Relaxed structures from a DFT study of S substituting for Ru at the coincidence interface of RuAl(110) with Ti(0001)

They can include metastable forms and reference structures, such as a clean host or a free molecule. Learned potentials proposed many of the starting structures, and made any amorphous part.

A periodic cell (Al60Ru59STi72), relaxed in r2SCAN with the first 38 atoms held:
192
Lattice="8.9482 4.2182 0 -2.9827 12.6547 0 -0.1492 -0.9537 22.2344" pbc="T T T"
Ti 2.856 1.254 19.24
Ti 2.778 13.701 19.25
Ti -0.05 1.439 19.283
Ti -1.22 3.969 19.327
Ti 4.975 8.47 19.323
Ti 6.72 10.925 19.283
Ti 3.974 11.203 19.319
Ti 5.659 13.474 19.33
Ti 6.041 5.853 19.366
Ti 3.259 6.085 19.406
Ti 0.498 6.358 19.377
Ti 2.273 8.807 19.404
Ti -0.477 9.043 19.405
Ti 7.348 3.346 19.546
Ti 4.458 3.516 19.536
Ti 1.592 3.727 19.467
Ti 1.17 11.446 19.471
Ti -1.696 11.624 19.53
Ru 5.856 7.551 21.419
Ru 5.816 11.782 21.43
Ru -0.094 3.385 21.458
Ru 2.894 3.369 21.535
Ru -0.136 7.584 21.454
Ru 2.866 7.565 21.456
Ru -0.166 11.747 21.544
Ru 2.815 11.728 21.479
Ru -0.139 -0.886 21.566
Ru 5.859 3.344 21.566
Al 1.38 1.241 21.705
Al 4.337 1.221 21.696
Al -1.605 5.46 21.748
Al 4.301 13.88 21.736
Al 4.407 5.44 21.793
Al 7.379 5.45 21.752
Al 1.424 5.458 21.792
Al -1.681 9.682 21.786
Al 1.304 9.677 21.804
Al 4.324 9.673 21.759
Ru 0.029 2.175 1.517
Ru 2.996 2.165 1.502
Al 1.513 4.28 1.505
Al 4.497 4.272 1.53
Al 7.471 4.273 1.538
Ru 0.014 6.384 1.536
Ru 6.002 6.39 1.543
Al -1.496 8.49 1.493
Al 1.5 8.494 1.5
Al 4.494 8.497 1.49
Al 7.478 8.5 1.481
Ru 2.989 10.598 1.549
Ru 5.977 10.6 1.529
Al -1.487 12.712 1.536
Al 1.492 12.708 1.516
Al 4.468 12.706 1.493
Ru 2.981 14.807 1.512
Ru 5.953 14.809 1.538
Ru 3.014 6.386 1.557
Ru -0.01 10.597 1.562
Ru 0.003 0.036 3.627
Al 1.497 2.149 3.639
Al 4.475 2.145 3.639
Ru 0 4.263 3.602
Ru 2.991 4.256 3.613
Ru 5.975 4.256 3.621
Al 7.475 6.367 3.646
Ru -0.005 8.473 3.608
Ru 2.986 8.476 3.608
Ru 5.975 8.48 3.603
Ru -0.002 12.691 3.628
Ru 2.976 12.686 3.619
Ru 5.956 12.688 3.608
Al -1.492 6.368 3.66
Al 1.495 6.367 3.66
Al 4.487 6.368 3.661
Al -1.504 10.58 3.668
Al 1.487 10.579 3.671
Al 4.473 10.581 3.664
Al 4.463 14.797 3.652
Ru -0.005 2.133 5.744
Ru 2.974 2.127 5.736
Al 1.478 4.245 5.683
Al 4.491 4.246 5.707
Al 7.454 4.24 5.731
Ru 5.975 6.358 5.739
Al -1.512 8.459 5.706
Al 1.483 8.458 5.709
Al 4.476 8.458 5.705
Al 7.452 8.466 5.716
Al -1.508 12.674 5.737
Al 1.473 12.672 5.728
Al 4.454 12.674 5.715
Ru 2.973 14.784 5.75
Ru -0.005 6.356 5.761
Ru 2.976 6.353 5.761
Ru -0.015 10.564 5.769
Ru 2.97 10.564 5.77
Ru 5.954 10.567 5.763
Ru 5.949 14.785 5.759
Al 1.471 2.101 7.837
Al 4.455 2.093 7.82
Ru 0.016 4.237 7.811
Ru 2.968 4.218 7.789
Al 4.475 6.332 7.816
Al 7.457 6.344 7.845
Ru -0.026 8.442 7.821
Ru 5.942 8.44 7.845
Ru 2.98 8.457 7.842
Ru 2.946 12.644 7.846
Ru 5.929 12.664 7.827
Ru -0.03 0.001 7.878
Ru 5.961 4.244 7.86
Al -1.51 6.331 7.864
Al 1.498 6.349 7.887
Al 1.457 10.547 7.896
Al -1.523 10.552 7.877
Al 4.463 10.553 7.888
Ru -0.038 12.65 7.866
Al 4.444 14.767 7.852
Al 4.461 4.077 9.776
Al 1.515 4.231 9.83
Al -1.561 8.45 9.821
Al 1.41 8.417 9.819
Al 7.51 8.436 9.814
Al 4.39 12.638 9.839
Al 7.426 4.217 9.94
Al 4.517 8.462 9.892
Al -1.552 12.645 9.914
Al 1.423 12.645 9.861
Ru 0.005 2.132 10.048
Ru 2.943 2.117 10.047
Ru 2.933 14.732 10.046
Ru -0.036 6.303 10.129
Ru 6.025 6.377 10.101
Ru 5.895 14.731 10.1
Ru -0.062 10.525 10.181
Ru 2.937 10.47 10.195
Ru 5.956 10.571 10.163
S 3.932 6.022 10.963
Ti 4.413 2.042 12.088
Ti 1.487 2.17 12.069
Ti 7.569 6.611 12.104
Ti 4.301 14.59 12.082
Ti 2.144 7.13 12.205
Ti -0.584 7.508 12.203
Ti 6.569 9.355 12.22
Ti -1.748 10.125 12.17
Ti 5.558 12.036 12.231
Ti 2.746 12.223 12.236
Ti 5.826 4.474 12.317
Ti 0.317 4.771 12.265
Ti 3.881 9.671 12.341
Ti 1.11 9.818 12.279
Ti -0.112 12.383 12.306
Ti -0.065 -0.057 12.387
Ti 3.048 4.43 12.441
Ti 4.896 7.162 12.719
Ti 2.934 1.363 14.51
Ti -0.506 9.078 14.55
Ti 5.629 13.603 14.517
Ti 2.794 13.781 14.511
Ti 0.111 1.587 14.554
Ti 7.365 3.44 14.609
Ti -1.131 4.065 14.577
Ti 0.631 6.458 14.551
Ti 2.353 8.713 14.565
Ti 6.816 10.962 14.557
Ti 3.951 11.226 14.616
Ti 1.197 11.416 14.595
Ti -1.645 11.649 14.631
Ti 4.573 3.65 14.671
Ti 1.694 3.824 14.679
Ti 6.293 5.948 14.653
Ti 3.34 6.134 14.699
Ti 5.13 8.727 14.789
Ti 4.351 1.994 16.984
Ti 1.492 2.199 17.009
Ti 7.622 6.669 17.008
Ti 4.824 6.883 17.041
Ti 2.038 7.173 17.046
Ti -0.745 7.445 17.01
Ti 3.679 9.568 17.046
Ti 0.919 9.78 17.037
Ti -1.889 9.982 17.022
Ti 5.367 11.883 16.966
Ti 2.531 12.102 17.033
Ti 4.229 14.425 16.992
Ti -0.127 -0.164 17.093
Ti 5.998 4.28 17.125
Ti 3.172 4.518 17.14
Ti 0.364 4.807 17.067
Ti 6.538 9.328 17.055
Ti -0.275 12.281 17.06

A periodic cell (Al60Ru59STi72), relaxed in r2SCAN with the first 38 atoms held:
192
Lattice="8.9482 4.2182 0 -2.9827 12.6547 0 -0.1492 -0.9537 22.2344" pbc="T T T"
Ti 2.856 1.254 19.24
Ti 2.778 13.701 19.25
Ti -0.05 1.439 19.283
Ti -1.22 3.969 19.327
Ti 4.975 8.47 19.323
Ti 6.72 10.925 19.283
Ti 3.974 11.203 19.319
Ti 5.659 13.474 19.33
Ti 6.041 5.853 19.366
Ti 3.259 6.085 19.406
Ti 0.498 6.358 19.377
Ti 2.273 8.807 19.404
Ti -0.477 9.043 19.405
Ti 7.348 3.346 19.546
Ti 4.458 3.516 19.536
Ti 1.592 3.727 19.467
Ti 1.17 11.446 19.471
Ti -1.696 11.624 19.53
Ru 5.856 7.551 21.419
Ru 5.816 11.782 21.43
Ru -0.094 3.385 21.458
Ru 2.894 3.369 21.535
Ru -0.136 7.584 21.454
Ru 2.866 7.565 21.456
Ru -0.166 11.747 21.544
Ru 2.815 11.728 21.479
Ru -0.139 -0.886 21.566
Ru 5.859 3.344 21.566
Al 1.38 1.241 21.705
Al 4.337 1.221 21.696
Al -1.605 5.46 21.748
Al 4.301 13.88 21.736
Al 4.407 5.44 21.793
Al 7.379 5.45 21.752
Al 1.424 5.458 21.792
Al -1.681 9.682 21.786
Al 1.304 9.677 21.804
Al 4.324 9.673 21.759
Ru 0.047 2.216 1.518
Ru 3.015 2.206 1.499
Al 1.534 4.318 1.511
Al 4.514 4.311 1.532
Al 7.489 4.313 1.54
Ru 0.036 6.424 1.538
Ru 6.021 6.434 1.544
Al -1.472 8.527 1.492
Al 1.526 8.531 1.498
Al 4.521 8.535 1.492
Al 7.505 8.537 1.49
Ru 3.012 10.64 1.549
Ru 6 10.641 1.529
Al 1.517 12.745 1.505
Al 4.495 12.743 1.487
Al -1.468 12.751 1.533
Ru 3 14.849 1.51
Ru 5.972 14.85 1.539
Ru 3.034 6.428 1.558
Ru 0.011 10.637 1.561
Ru 0.038 0.111 3.621
Al 1.546 2.221 3.641
Al 4.509 2.219 3.632
Ru 0.051 4.331 3.618
Ru 3.027 4.332 3.624
Ru 6.003 4.328 3.623
Ru 0.043 8.547 3.605
Ru 3.034 8.55 3.608
Ru 6.021 8.555 3.611
Ru 0.047 12.761 3.612
Ru 3.022 12.762 3.609
Ru 6.003 12.762 3.606
Al -1.444 6.441 3.661
Al 1.538 6.442 3.664
Al 4.53 6.445 3.665
Al 7.51 6.443 3.654
Al -1.462 10.655 3.667
Al 1.534 10.653 3.669
Al 4.523 10.656 3.664
Al 4.505 14.874 3.653
Ru 0.061 2.245 5.742
Ru 3.042 2.244 5.746
Al 7.487 4.345 5.711
Al 1.553 4.352 5.734
Al 4.525 4.354 5.734
Al -1.433 8.571 5.703
Al 1.554 8.571 5.706
Al 4.544 8.573 5.712
Al 7.527 8.573 5.725
Al -1.43 12.783 5.694
Al 1.545 12.781 5.72
Al 4.518 12.789 5.705
Ru 3.017 14.892 5.738
Ru 0.061 6.462 5.764
Ru 3.042 6.463 5.762
Ru 6.023 6.464 5.756
Ru 0.053 10.674 5.763
Ru 3.043 10.679 5.766
Ru 6.029 10.682 5.767
Ru 6.017 14.892 5.766
Ru 0.059 0.155 7.797
Al 1.565 2.269 7.838
Al 7.524 6.495 7.826
Ru 0.07 8.586 7.822
Ru 3.066 8.583 7.825
Ru 6.055 8.603 7.846
Ru 0.043 12.793 7.821
Ru 3.056 12.808 7.849
Ru 6.023 12.787 7.825
Al 4.513 14.91 7.816
Al 4.53 2.251 7.86
Ru 6.025 4.344 7.869
Ru 0.089 4.375 7.869
Ru 3.058 4.372 7.876
Al -1.403 6.478 7.893
Al 1.568 6.477 7.878
Al 4.551 6.479 7.854
Al -1.44 10.684 7.886
Al 1.559 10.694 7.867
Al 4.539 10.69 7.886
Al 7.504 4.497 9.803
Al -1.369 8.614 9.828
Al 1.608 8.566 9.823
Al 4.612 8.607 9.836
Al -1.461 12.797 9.826
Al 1.494 12.813 9.821
Al 1.595 4.39 9.92
Al 4.542 4.377 9.917
Al 7.581 8.606 9.869
Al 4.486 12.76 9.875
Ru 0.082 2.256 10.042
Ru 6.056 6.528 10.049
Ru 3.027 2.252 10.057
Ru 3.103 6.524 10.097
Ru 0.112 6.51 10.159
Ru 0.093 10.712 10.152
Ru 3.036 10.656 10.159
Ru 6.067 10.774 10.18
Ru 2.998 14.867 10.172
S 5.246 15.126 10.822
Ti 4.36 1.926 12.127
Ti 1.517 2.179 12.063
Ti 7.552 6.559 12.062
Ti 4.669 6.683 12.103
Ti 1.807 6.888 12.201
Ti 3.439 9.266 12.223
Ti 0.668 9.535 12.214
Ti -2.06 9.857 12.245
Ti 2.444 11.932 12.235
Ti 6.044 4.195 12.314
Ti 0.181 4.66 12.347
Ti -1.012 7.171 12.299
Ti 6.268 9.074 12.258
Ti -0.288 12.231 12.255
Ti -0.103 -0.076 12.393
Ti 3.125 4.426 12.389
Ti 5.178 11.592 12.353
Ti 4.077 14.232 12.626
Ti 2.787 1.227 14.503
Ti 0.018 1.498 14.544
Ti 6.116 5.873 14.513
Ti 4.547 3.505 14.617
Ti 1.656 3.758 14.623
Ti 3.299 6.112 14.579
Ti 0.491 6.315 14.612
Ti 7.73 8.188 14.6
Ti 4.925 8.417 14.578
Ti 2.1 8.622 14.598
Ti -0.685 8.895 14.585
Ti 6.616 10.714 14.625
Ti 3.771 11.009 14.603
Ti 0.996 11.215 14.618
Ti -1.833 11.456 14.601
Ti 5.546 13.302 14.646
Ti 2.551 13.521 14.627
Ti 7.328 3.379 14.722
Ti 4.293 1.943 16.992
Ti 1.436 2.165 17.004
Ti 7.55 6.562 16.977
Ti 4.773 6.831 17.004
Ti 1.979 7.087 17.047
Ti -0.819 7.352 17.014
Ti 6.439 9.207 17.042
Ti 3.639 9.46 17.006
Ti 0.855 9.688 17.036
Ti -1.935 9.921 17.036
Ti 5.297 11.8 17.007
Ti 2.474 12.005 17.039
Ti -0.322 12.227 17.047
Ti 4.181 14.361 17.029
Ti -0.138 -0.213 17.105
Ti 5.941 4.234 17.115
Ti 3.129 4.468 17.116
Ti 0.309 4.732 17.077

A periodic cell (Al60Ru59STi72), relaxed in r2SCAN with the first 38 atoms held:
192
Lattice="8.9482 4.2182 0 -2.9827 12.6547 0 -0.1492 -0.9537 22.2344" pbc="T T T"
Ti 2.856 1.254 19.24
Ti 2.778 13.701 19.25
Ti -0.05 1.439 19.283
Ti -1.22 3.969 19.327
Ti 4.975 8.47 19.323
Ti 6.72 10.925 19.283
Ti 3.974 11.203 19.319
Ti 5.659 13.474 19.33
Ti 6.041 5.853 19.366
Ti 3.259 6.085 19.406
Ti 0.498 6.358 19.377
Ti 2.273 8.807 19.404
Ti -0.477 9.043 19.405
Ti 7.348 3.346 19.546
Ti 4.458 3.516 19.536
Ti 1.592 3.727 19.467
Ti 1.17 11.446 19.471
Ti -1.696 11.624 19.53
Ru 5.856 7.551 21.419
Ru 5.816 11.782 21.43
Ru -0.094 3.385 21.458
Ru 2.894 3.369 21.535
Ru -0.136 7.584 21.454
Ru 2.866 7.565 21.456
Ru -0.166 11.747 21.544
Ru 2.815 11.728 21.479
Ru -0.139 -0.886 21.566
Ru 5.859 3.344 21.566
Al 1.38 1.241 21.705
Al 4.337 1.221 21.696
Al -1.605 5.46 21.748
Al 4.301 13.88 21.736
Al 4.407 5.44 21.793
Al 7.379 5.45 21.752
Al 1.424 5.458 21.792
Al -1.681 9.682 21.786
Al 1.304 9.677 21.804
Al 4.324 9.673 21.759
Al 4.464 8.516 1.446
Ru 0.038 2.185 1.521
Ru 3.004 2.179 1.506
Al 1.517 4.294 1.494
Al 4.521 4.286 1.517
Al 7.487 4.288 1.549
Ru 0.025 6.407 1.539
Ru 6.01 6.406 1.543
Al -1.482 8.51 1.504
Al 1.502 8.512 1.515
Al 7.504 8.517 1.469
Ru 5.982 10.622 1.526
Al 1.493 12.723 1.518
Al 4.485 12.725 1.495
Ru 2.991 14.821 1.516
Ru 5.964 14.834 1.546
Ru 3.018 6.401 1.558
Ru -0.002 10.61 1.568
Ru 2.992 10.623 1.551
Al -1.479 12.726 1.552
Ru 5.924 8.514 3.505
Ru 0.034 4.292 3.606
Ru 3.029 4.284 3.576
Ru 5.999 4.284 3.627
Ru 0.012 8.478 3.647
Ru 2.996 8.502 3.62
Ru 0.018 12.725 3.645
Ru 2.993 12.725 3.614
Ru 5.984 12.725 3.618
Ru 0.022 0.097 3.664
Al 1.521 2.18 3.661
Al 4.493 2.177 3.653
Al -1.475 6.398 3.654
Al 1.515 6.396 3.682
Al 4.493 6.385 3.672
Al 7.487 6.401 3.651
Al -1.482 10.617 3.682
Al 1.498 10.603 3.68
Al 4.477 10.63 3.664
Al 4.495 14.837 3.664
Al 7.291 8.509 5.45
Al 1.643 4.288 5.611
Al 4.507 4.281 5.705
Al -1.452 8.498 5.74
Al 1.497 8.483 5.74
Al 4.505 8.505 5.696
Al 1.514 12.723 5.725
Al 4.474 12.73 5.709
Ru 3.002 2.19 5.787
Ru -0.007 2.302 5.834
Al 7.487 4.292 5.762
Ru -0.003 6.275 5.848
Ru 3.006 6.387 5.802
Ru 5.987 6.386 5.76
Ru 0.016 10.61 5.79
Ru 2.996 10.602 5.779
Ru 5.979 10.635 5.766
Al -1.495 12.744 5.754
Ru 3.008 14.837 5.759
Ru 5.988 14.837 5.779
S -0.302 4.303 7.333
Ru 3.074 8.528 7.841
Ru 6.148 8.513 7.793
Ru 2.996 12.711 7.842
Ru 5.957 12.772 7.835
Ru 0.017 0.077 7.918
Al 1.574 2.115 7.874
Al 4.49 2.136 7.865
Ru 3.031 4.297 7.88
Ru 5.941 4.251 7.892
Al 7.407 6.244 7.881
Al 4.532 6.419 7.886
Al 1.6 6.467 7.928
Al -1.535 6.55 7.903
Ru 0.047 8.49 7.902
Al -1.472 10.607 7.903
Al 1.526 10.597 7.909
Al 4.527 10.623 7.884
Ru 0.019 12.683 7.851
Al 4.473 14.853 7.875
Al 4.605 8.498 9.806
Al 7.637 8.482 9.849
Al 4.459 12.721 9.841
Al 1.594 4.296 9.916
Al 7.43 4.257 9.936
Al -1.545 8.52 9.867
Al 1.606 8.521 9.889
Al -1.453 12.684 9.895
Al 1.454 12.71 9.857
Al 4.523 4.302 9.964
Ru 0.067 2.157 10.107
Ru 2.988 2.173 10.065
Ru 6.075 6.447 10.078
Ru 6.048 10.56 10.139
Ru 2.968 14.79 10.088
Ru 0.046 6.434 10.229
Ru 3.067 6.447 10.156
Ru 0.018 10.559 10.204
Ru 3.041 10.624 10.177
Ru 5.952 14.811 10.162
Ti 4.418 2.024 12.087
Ti 1.523 2.196 12.126
Ti 7.593 6.57 12.14
Ti 4.742 6.753 12.168
Ti 6.411 9.17 12.208
Ti 3.67 9.405 12.224
Ti 5.444 11.878 12.239
Ti 2.682 12.142 12.229
Ti 4.313 14.488 12.153
Ti 0.247 4.721 12.279
Ti 1.966 7.013 12.349
Ti -0.758 7.35 12.279
Ti 0.988 9.796 12.333
Ti -1.801 10.031 12.28
Ti -0.129 12.36 12.302
Ti -0.024 -0.11 12.351
Ti 6.014 4.287 12.413
Ti 3.122 4.501 12.397
Ti 2.914 1.306 14.527
Ti 0.067 1.515 14.542
Ti 5.572 13.457 14.537
Ti 2.767 13.725 14.511
Ti 1.693 3.822 14.631
Ti -1.122 4.028 14.596
Ti 6.189 5.946 14.579
Ti 3.395 6.151 14.631
Ti 0.561 6.359 14.639
Ti 5.03 8.467 14.578
Ti 2.24 8.713 14.635
Ti -0.556 8.967 14.591
Ti 6.713 10.833 14.576
Ti 3.911 11.078 14.553
Ti 1.117 11.363 14.627
Ti -1.678 11.599 14.638
Ti 7.422 3.374 14.65
Ti 4.548 3.588 14.664
Ti 4.345 1.96 16.986
Ti 1.479 2.188 16.995
Ti 7.594 6.617 16.998
Ti 4.809 6.871 17.022
Ti -0.778 7.391 17.015
Ti 6.483 9.258 17.013
Ti 3.691 9.509 17.002
Ti 0.898 9.744 17.048
Ti -1.905 9.956 17.037
Ti 5.344 11.852 16.977
Ti 2.532 12.057 17.013
Ti 4.217 14.399 17.007
Ti -0.12 -0.187 17.099
Ti 5.986 4.259 17.122
Ti 3.156 4.497 17.126
Ti 0.346 4.766 17.081
Ti 2.014 7.133 17.071
Ti -0.282 12.26 17.07

A periodic cell (Al60Ru59STi72), relaxed in r2SCAN with the first 38 atoms held:
192
Lattice="8.9482 4.2182 0 -2.9827 12.6547 0 -0.1492 -0.9537 22.2344" pbc="T T T"
Ti 2.856 1.254 19.24
Ti 2.778 13.701 19.25
Ti -0.05 1.439 19.283
Ti -1.22 3.969 19.327
Ti 4.975 8.47 19.323
Ti 6.72 10.925 19.283
Ti 3.974 11.203 19.319
Ti 5.659 13.474 19.33
Ti 6.041 5.853 19.366
Ti 3.259 6.085 19.406
Ti 0.498 6.358 19.377
Ti 2.273 8.807 19.404
Ti -0.477 9.043 19.405
Ti 7.348 3.346 19.546
Ti 4.458 3.516 19.536
Ti 1.592 3.727 19.467
Ti 1.17 11.446 19.471
Ti -1.696 11.624 19.53
Ru 5.856 7.551 21.419
Ru 5.816 11.782 21.43
Ru -0.094 3.385 21.458
Ru 2.894 3.369 21.535
Ru -0.136 7.584 21.454
Ru 2.866 7.565 21.456
Ru -0.166 11.747 21.544
Ru 2.815 11.728 21.479
Ru -0.139 -0.886 21.566
Ru 5.859 3.344 21.566
Al 1.38 1.241 21.705
Al 4.337 1.221 21.696
Al -1.605 5.46 21.748
Al 4.301 13.88 21.736
Al 4.407 5.44 21.793
Al 7.379 5.45 21.752
Al 1.424 5.458 21.792
Al -1.681 9.682 21.786
Al 1.304 9.677 21.804
Al 4.324 9.673 21.759
Ru 0.034 2.186 1.521
Ru 3.001 2.179 1.504
Al 1.523 4.292 1.508
Al 4.502 4.286 1.537
Al 7.474 4.286 1.545
Ru 0.022 6.396 1.537
Ru 6.008 6.403 1.547
Al -1.491 8.503 1.493
Al 1.505 8.507 1.495
Al 4.502 8.51 1.489
Al 7.488 8.512 1.487
Ru 2.995 10.613 1.547
Ru 5.984 10.613 1.53
Al -1.486 12.725 1.538
Al 1.496 12.721 1.512
Al 4.477 12.718 1.492
Ru 2.985 14.825 1.514
Ru 5.956 14.824 1.539
Ru 3.021 6.399 1.558
Ru -0.007 10.611 1.557
Ru 0.009 0.06 3.634
Al 1.513 2.171 3.646
Al 4.481 2.172 3.643
Ru 0.026 4.284 3.607
Ru 3.002 4.282 3.628
Ru 5.981 4.282 3.636
Ru 0.008 8.494 3.605
Ru 2.995 8.5 3.603
Ru 5.986 8.502 3.603
Ru 0.006 12.715 3.625
Ru 2.985 12.713 3.611
Ru 5.971 12.713 3.61
Al -1.474 6.389 3.661
Al 1.51 6.391 3.664
Al 4.498 6.392 3.67
Al 7.485 6.392 3.657
Al -1.492 10.604 3.667
Al 1.488 10.604 3.658
Al 4.489 10.606 3.661
Al 4.473 14.823 3.655
Al 1.514 4.279 5.727
Al 4.492 4.284 5.744
Al 7.464 4.277 5.749
Al -1.47 8.491 5.707
Al 1.493 8.496 5.716
Al 4.474 8.502 5.694
Al 7.499 8.502 5.692
Ru 2.97 10.6 5.742
Al -1.495 12.711 5.733
Al 1.488 12.714 5.72
Al 4.46 12.707 5.698
Ru 0.017 2.167 5.752
Ru 2.993 2.171 5.753
Ru 0.022 6.39 5.766
Ru 2.995 6.393 5.766
Ru 5.985 6.394 5.756
Ru 0.001 10.602 5.767
Ru 5.984 10.602 5.77
Ru 2.984 14.825 5.752
Ru 5.968 14.818 5.76
Al 1.5 2.164 7.842
Al 4.476 2.163 7.842
Ru 0.024 4.282 7.84
Ru 2.994 8.5 7.84
Ru 5.999 8.48 7.782
Al 4.454 10.596 7.808
Ru -0.022 12.704 7.847
Ru 2.971 12.688 7.836
Ru 5.956 12.706 7.803
Ru 0.001 0.036 7.883
Ru 3.006 4.28 7.871
Ru 5.979 4.279 7.892
Al -1.467 6.382 7.887
Al 1.516 6.381 7.89
Al 4.487 6.371 7.865
Al 7.49 6.369 7.854
Ru 0.004 8.48 7.861
Al -1.491 10.587 7.886
Al 1.47 10.595 7.881
Al 4.46 14.821 7.854
Al -1.53 8.43 9.836
Al 4.505 8.403 9.774
Al 7.544 8.488 9.83
Al 1.421 12.724 9.84
Al 4.406 12.746 9.801
Al 1.549 4.26 9.878
Al 4.506 4.296 9.925
Al 7.467 4.259 9.939
Al 1.503 8.475 9.886
Al -1.525 12.681 9.905
Ru 0.039 2.164 10.058
Ru 2.98 2.161 10.056
Ru 6.029 6.454 10.078
Ru 5.931 14.722 10.11
Ru 2.944 14.812 10.064
Ru 0.054 6.371 10.206
Ru 3.027 6.405 10.162
Ru -0.046 10.571 10.185
Ru 2.867 10.615 10.17
S 5.16 10.471 10.706
Ti 4.411 2.058 12.081
Ti 1.522 2.211 12.08
Ti 7.589 6.602 12.089
Ti 4.316 14.546 12.096
Ti 4.748 6.77 12.19
Ti -1.768 10.077 12.205
Ti 2.699 12.187 12.218
Ti 0.211 4.753 12.263
Ti -0.689 7.424 12.319
Ti 6.433 9.179 12.292
Ti 1.01 9.844 12.312
Ti -0.108 12.395 12.295
Ti -0.039 -0.079 12.383
Ti 6.008 4.325 12.389
Ti 3.087 4.54 12.352
Ti 1.97 7.038 12.354
Ti 3.664 9.388 12.363
Ti 5.49 12.05 12.364
Ti 2.922 1.341 14.515
Ti 0.083 1.563 14.539
Ti 2.794 13.759 14.491
Ti 4.547 3.638 14.646
Ti 1.71 3.853 14.622
Ti -1.109 4.055 14.601
Ti 6.221 5.982 14.565
Ti 3.407 6.185 14.623
Ti 5.044 8.486 14.622
Ti -0.567 9.032 14.584
Ti 6.721 10.858 14.553
Ti 3.915 11.135 14.567
Ti 1.15 11.403 14.616
Ti -1.651 11.634 14.628
Ti 5.607 13.575 14.563
Ti 7.394 3.418 14.662
Ti 0.582 6.383 14.658
Ti 2.203 8.725 14.658
Ti 4.347 1.973 16.97
Ti 1.479 2.198 16.987
Ti 7.594 6.623 16.996
Ti 4.813 6.873 17.032
Ti -0.775 7.407 17.006
Ti 6.49 9.275 17.025
Ti 3.685 9.523 17.02
Ti 0.891 9.76 17.047
Ti -1.906 9.976 17.038
Ti 5.349 11.866 16.98
Ti 2.529 12.072 17.013
Ti 4.208 14.407 17.002
Ti -0.124 -0.179 17.1
Ti 5.979 4.271 17.124
Ti 3.151 4.503 17.122
Ti 0.351 4.77 17.085
Ti 2.022 7.141 17.077
Ti -0.285 12.273 17.07
